Relaxed surfaces of AlGa3Ni3 (Ia-3d)

Miller indices refer to the conventional cell with roughly a = 11.3 Å. A slab's termination, or an adsorbate's site, needn't be the most stable one. Unless it was free, the lattice is the bulk crystal's, which may come from another functional.

A (110) slab (8 Al, 24 Ga and 24 Ni atoms), relaxed in RPBE with the first 28 atoms held:
56
Lattice="10.0179 0 0 -3.3393 9.4449 0 0 0 20.3387" pbc="T T F"
Ga 3.259 1.237 9.063
Ni 7.513 3.433 9.098
Ni 4.174 6.012 9.098
Ga -1.59 8.208 9.063
Ni 0.732 1.144 9.224
Ga 8.268 1.068 9.161
Ni 5.741 1.253 9.161
Ga 0.08 3.655 9.161
Ga 1.59 5.79 9.161
Ni 5.947 8.192 9.161
Ni 0.938 8.301 9.224
Ga 3.419 8.377 9.161
Ga 4.929 3.598 9.259
Ga 6.759 5.847 9.259
Ni 2.504 0 11.08
Ni -0.835 2.47 11.143
Ga 3.419 4.666 11.108
Ga 8.268 4.779 11.108
Ni 2.504 6.974 11.143
Al 1.67 2.361 11.206
Al 6.679 2.361 11.206
Al 0 7.084 11.206
Al 5.009 7.084 11.206
Ga 9.938 0.057 11.304
Ni 4.174 2.252 11.269
Ni 0.835 4.722 11.332
Ni -2.504 7.193 11.269
Ga 1.75 9.388 11.304
Ga 6.799 2.364 6.851
Ga 4.889 7.081 6.851
Ga 1.79 2.393 7.036
Al 3.351 4.712 7.019
Al 8.336 4.733 7.019
Ga -0.121 7.051 7.036
Al 9.945 0.012 7.076
Ni 0.835 4.722 7.093
Al 1.743 9.433 7.076
Ni 4.341 2.391 7.162
Ni 7.346 7.054 7.162
Ni -0.694 2.402 7.26
Ni 5.844 4.722 7.308
Ni 2.364 7.043 7.26
Ni 2.593 3.61 13.115
Ni -0.923 5.835 13.115
Ni 5.856 1.308 13.189
Ni 7.622 3.46 13.183
Ni 4.065 5.985 13.183
Ni 5.832 8.137 13.189
Ga 8.364 1.09 13.303
Ga 3.324 8.355 13.303
Ga 3.194 1.134 13.372
Ga 5.068 3.646 13.397
Ga 6.619 5.799 13.397
Ga -1.525 8.311 13.372
Ga 0.083 3.491 13.458
Ga 1.587 5.954 13.458

A (110) slab (8 Al, 24 Ga and 24 Ni atoms), relaxed in RPBE with the first 28 atoms held:
56
Lattice="10.0179 0 0 -3.3393 9.4449 0 0 0 20.3387" pbc="T T F"
Ga 6.799 2.364 5.601
Ga 4.889 7.081 5.601
Al 9.945 0.012 5.826
Ga 1.79 2.393 5.786
Ni 0.835 4.722 5.843
Al 3.351 4.712 5.769
Al 8.336 4.733 5.769
Ga -0.121 7.051 5.786
Al 1.743 9.433 5.826
Ni 4.341 2.391 5.912
Ni 7.346 7.054 5.912
Ni -0.694 2.402 6.01
Ni 2.364 7.043 6.01
Ni 5.844 4.722 6.058
Ga 3.259 1.237 7.813
Ni 7.513 3.433 7.848
Ni 4.174 6.012 7.848
Ga -1.59 8.208 7.813
Ga 8.268 1.068 7.911
Ni 5.741 1.253 7.911
Ga 0.08 3.655 7.911
Ga 1.59 5.79 7.911
Ni 5.947 8.192 7.911
Ga 3.419 8.377 7.911
Ni 0.732 1.144 7.974
Ga 4.929 3.598 8.009
Ga 6.759 5.847 8.009
Ni 0.938 8.301 7.974
Ni 2.504 0 9.771
Ni -0.824 2.487 9.843
Ni 2.494 6.958 9.843
Al 6.676 2.375 9.945
Ga 3.428 4.663 9.873
Ga 8.26 4.782 9.873
Al 5.012 7.07 9.945
Ni 4.146 2.233 9.965
Al 1.651 2.338 10.032
Ni 0.835 4.722 10.012
Al 0.018 7.106 10.032
Ni -2.476 7.212 9.965
Ga 9.963 0.091 10.117
Ga 1.725 9.354 10.117
Ni 5.86 1.313 11.935
Ni 7.616 3.461 11.932
Ni 2.596 3.612 11.875
Ni -0.926 5.833 11.875
Ni 4.072 5.984 11.932
Ni 5.828 8.132 11.935
Ga 3.214 1.123 12.127
Ga 8.358 1.102 12.064
Ga 5.066 3.641 12.145
Ga 6.621 5.804 12.145
Ga -1.544 8.322 12.127
Ga 3.33 8.343 12.064
Ga 0.076 3.503 12.193
Ga 1.593 5.942 12.193

A (110) slab (8 Al, 24 Ga and 24 Ni atoms), relaxed in RPBE with the first 28 atoms held:
56
Lattice="10.0179 0 0 -3.3393 9.4449 0 0 0 20.3387" pbc="T T F"
Ga 0.083 3.491 5.631
Ga 1.587 5.954 5.631
Ga 3.194 1.134 5.717
Ga 5.068 3.646 5.691
Ga 6.619 5.799 5.691
Ga -1.525 8.311 5.717
Ga 8.364 1.09 5.786
Ga 3.324 8.355 5.786
Ni 5.856 1.308 5.9
Ni 7.622 3.46 5.906
Ni 4.065 5.985 5.906
Ni 5.832 8.137 5.9
Ni 2.593 3.61 5.974
Ni -0.923 5.835 5.974
Ga 9.938 0.057 7.785
Ni 4.174 2.252 7.82
Ni 0.835 4.722 7.757
Ni -2.504 7.193 7.82
Ga 1.75 9.388 7.785
Al 1.67 2.361 7.883
Al 6.679 2.361 7.883
Ni -0.835 2.47 7.946
Ni 2.504 6.974 7.946
Al 0 7.084 7.883
Al 5.009 7.084 7.883
Ni 2.504 0 8.009
Ga 3.419 4.666 7.981
Ga 8.268 4.779 7.981
Ni 0.718 1.131 9.825
Ga 4.94 3.591 9.817
Ga 6.747 5.854 9.817
Ni 0.951 8.314 9.825
Ni 5.741 1.234 9.877
Ga 0.072 3.634 9.903
Ga 1.597 5.811 9.903
Ni 5.947 8.211 9.877
Ga 8.253 1.084 9.999
Ni 7.497 3.424 9.953
Ni 4.191 6.021 9.953
Ga 3.434 8.361 9.999
Ga 3.224 1.227 10.09
Ga -1.554 8.218 10.09
Ni -0.691 2.409 11.837
Ni 5.844 4.722 11.766
Ni 2.361 7.036 11.837
Ni 4.344 2.395 11.926
Ni 7.343 7.05 11.926
Al 9.956 0.011 12.003
Ni 0.835 4.722 11.966
Al 1.732 9.434 12.003
Ga 1.78 2.407 12.08
Al 3.351 4.712 12.05
Al 8.336 4.733 12.05
Ga -0.11 7.038 12.08
Ga 6.792 2.376 12.244
Ga 4.895 7.069 12.244

A (110) slab with H added as an adsorbate (8 Al, 24 Ga, 1 H and 24 Ni atoms), relaxed in RPBE with the first 28 atoms held:
57
Lattice="10.0179 0 0 -3.3393 9.4449 0 0 0 20.3387" pbc="T T F"
Ga 0.083 3.491 5.631
Ga 1.587 5.954 5.631
Ga 3.194 1.134 5.717
Ga 5.068 3.646 5.691
Ga 6.619 5.799 5.691
Ga -1.525 8.311 5.717
Ga 8.364 1.09 5.786
Ga 3.324 8.355 5.786
Ni 5.856 1.308 5.9
Ni 7.622 3.46 5.906
Ni 4.065 5.985 5.906
Ni 5.832 8.137 5.9
Ni 2.593 3.61 5.974
Ni -0.923 5.835 5.974
Ga 9.938 0.057 7.785
Ni 4.174 2.252 7.82
Ni 0.835 4.722 7.757
Ni -2.504 7.193 7.82
Ga 1.75 9.388 7.785
Al 1.67 2.361 7.883
Al 6.679 2.361 7.883
Ni -0.835 2.47 7.946
Ni 2.504 6.974 7.946
Al 0 7.084 7.883
Al 5.009 7.084 7.883
Ni 2.504 0 8.009
Ga 3.419 4.666 7.981
Ga 8.268 4.779 7.981
Ni 0.706 1.125 9.83
Ga 4.943 3.6 9.84
Ga 6.738 5.85 9.794
Ni 0.93 8.312 9.83
Ni 5.729 1.239 9.874
Ga 0.103 3.618 9.903
Ga 1.596 5.814 9.908
Ni 5.943 8.2 9.897
Ga 8.246 1.082 10.005
Ni 7.493 3.436 9.971
Ni 4.207 6.027 9.97
Ga 3.409 8.372 9.963
Ga 3.209 1.239 10.097
Ga -1.565 8.216 10.113
Ni -0.704 2.415 11.84
Ni 5.842 4.781 11.81
Ni 2.335 7.056 11.841
Ni 4.348 2.402 11.932
Al 9.944 0.026 12.026
Al -1.639 4.733 11.987
Ni 0.835 4.73 11.972
Ni 7.264 7.024 11.965
Al 1.706 9.44 12.009
Ga 1.774 2.415 12.109
Al 3.336 4.722 12.051
Ga -0.122 7.039 12.107
Ga 6.787 2.354 12.242
Ga 4.798 7.221 12.2
H 6.833 5.644 12.877

A (110) slab with H added as an adsorbate (8 Al, 24 Ga, 1 H and 24 Ni atoms), relaxed in RPBE with the first 28 atoms held:
57
Lattice="10.0179 0 0 -3.3393 9.4449 0 0 0 20.3387" pbc="T T F"
Ga 0.083 3.491 5.631
Ga 1.587 5.954 5.631
Ga 3.194 1.134 5.717
Ga 5.068 3.646 5.691
Ga 6.619 5.799 5.691
Ga -1.525 8.311 5.717
Ga 8.364 1.09 5.786
Ga 3.324 8.355 5.786
Ni 5.856 1.308 5.9
Ni 7.622 3.46 5.906
Ni 4.065 5.985 5.906
Ni 5.832 8.137 5.9
Ni 2.593 3.61 5.974
Ni -0.923 5.835 5.974
Ga 9.938 0.057 7.785
Ni 4.174 2.252 7.82
Ni 0.835 4.722 7.757
Ni -2.504 7.193 7.82
Ga 1.75 9.388 7.785
Al 1.67 2.361 7.883
Al 6.679 2.361 7.883
Ni -0.835 2.47 7.946
Ni 2.504 6.974 7.946
Al 0 7.084 7.883
Al 5.009 7.084 7.883
Ni 2.504 0 8.009
Ga 3.419 4.666 7.981
Ga 8.268 4.779 7.981
Ni 0.713 1.136 9.824
Ga 4.934 3.595 9.821
Ga 6.746 5.846 9.821
Ni 5.742 1.23 9.881
Ga 0.077 3.64 9.912
Ga 1.611 5.822 9.928
Ni 5.937 8.209 9.883
Ni 0.944 8.319 9.852
Ga 8.254 1.082 10.014
Ni 7.49 3.418 9.956
Ni 4.179 6.034 9.975
Ga 3.427 8.366 9.95
Ga 3.21 1.247 10.085
Ga -1.569 8.234 10.072
Ni -0.685 2.403 11.843
Ni 5.844 4.697 11.771
Ni 4.346 2.391 11.933
Ni 2.394 7.094 11.905
Ni 7.359 7.056 11.919
Al 5.056 0.029 11.979
Al 9.972 0.013 12.016
Ni 0.835 4.72 11.98
Al 8.331 4.716 12.048
Ga -0.139 6.994 11.998
Ga 1.784 2.405 12.106
Al 3.347 4.703 12.06
Ga 4.951 7.017 12.216
Ga 6.798 2.369 12.264
H 2.523 8.21 13.039

A (110) slab with H added as an adsorbate (8 Al, 24 Ga, 1 H and 24 Ni atoms), relaxed in RPBE with the first 28 atoms held:
57
Lattice="10.0179 0 0 -3.3393 9.4449 0 0 0 20.3387" pbc="T T F"
Ga 0.083 3.491 5.631
Ga 1.587 5.954 5.631
Ga 3.194 1.134 5.717
Ga 5.068 3.646 5.691
Ga 6.619 5.799 5.691
Ga -1.525 8.311 5.717
Ga 8.364 1.09 5.786
Ga 3.324 8.355 5.786
Ni 5.856 1.308 5.9
Ni 7.622 3.46 5.906
Ni 4.065 5.985 5.906
Ni 5.832 8.137 5.9
Ni 2.593 3.61 5.974
Ni -0.923 5.835 5.974
Ga 9.938 0.057 7.785
Ni 4.174 2.252 7.82
Ni 0.835 4.722 7.757
Ni -2.504 7.193 7.82
Ga 1.75 9.388 7.785
Al 1.67 2.361 7.883
Al 6.679 2.361 7.883
Ni -0.835 2.47 7.946
Ni 2.504 6.974 7.946
Al 0 7.084 7.883
Al 5.009 7.084 7.883
Ni 2.504 0 8.009
Ga 3.419 4.666 7.981
Ga 8.268 4.779 7.981
Ni 0.713 1.132 9.832
Ga 4.947 3.6 9.827
Ni 0.94 8.313 9.833
Ni 5.733 1.239 9.88
Ga 0.072 3.637 9.907
Ga 1.599 5.801 9.903
Ga 6.763 5.88 9.865
Ni 4.169 6.01 9.935
Ni 5.939 8.217 9.914
Ga 8.244 1.09 10.012
Ni 7.496 3.435 9.964
Ga 3.429 8.366 9.988
Ga 3.215 1.229 10.099
Ga -1.567 8.21 10.054
Ni -0.694 2.429 11.847
Ni 5.84 4.733 11.777
Ni 2.354 7.043 11.83
Ni 4.346 2.387 11.931
Al 9.987 0.067 12.004
Ni 0.827 4.723 11.973
Ni 7.374 7.16 12.031
Al 1.752 9.437 12.017
Ga 1.78 2.423 12.104
Al 3.339 4.704 12.051
Al 8.327 4.754 12.071
Ga -0.097 7.021 12.051
Ga 4.871 7.043 12.179
Ga 6.795 2.383 12.266
H -2.485 8.367 13.096
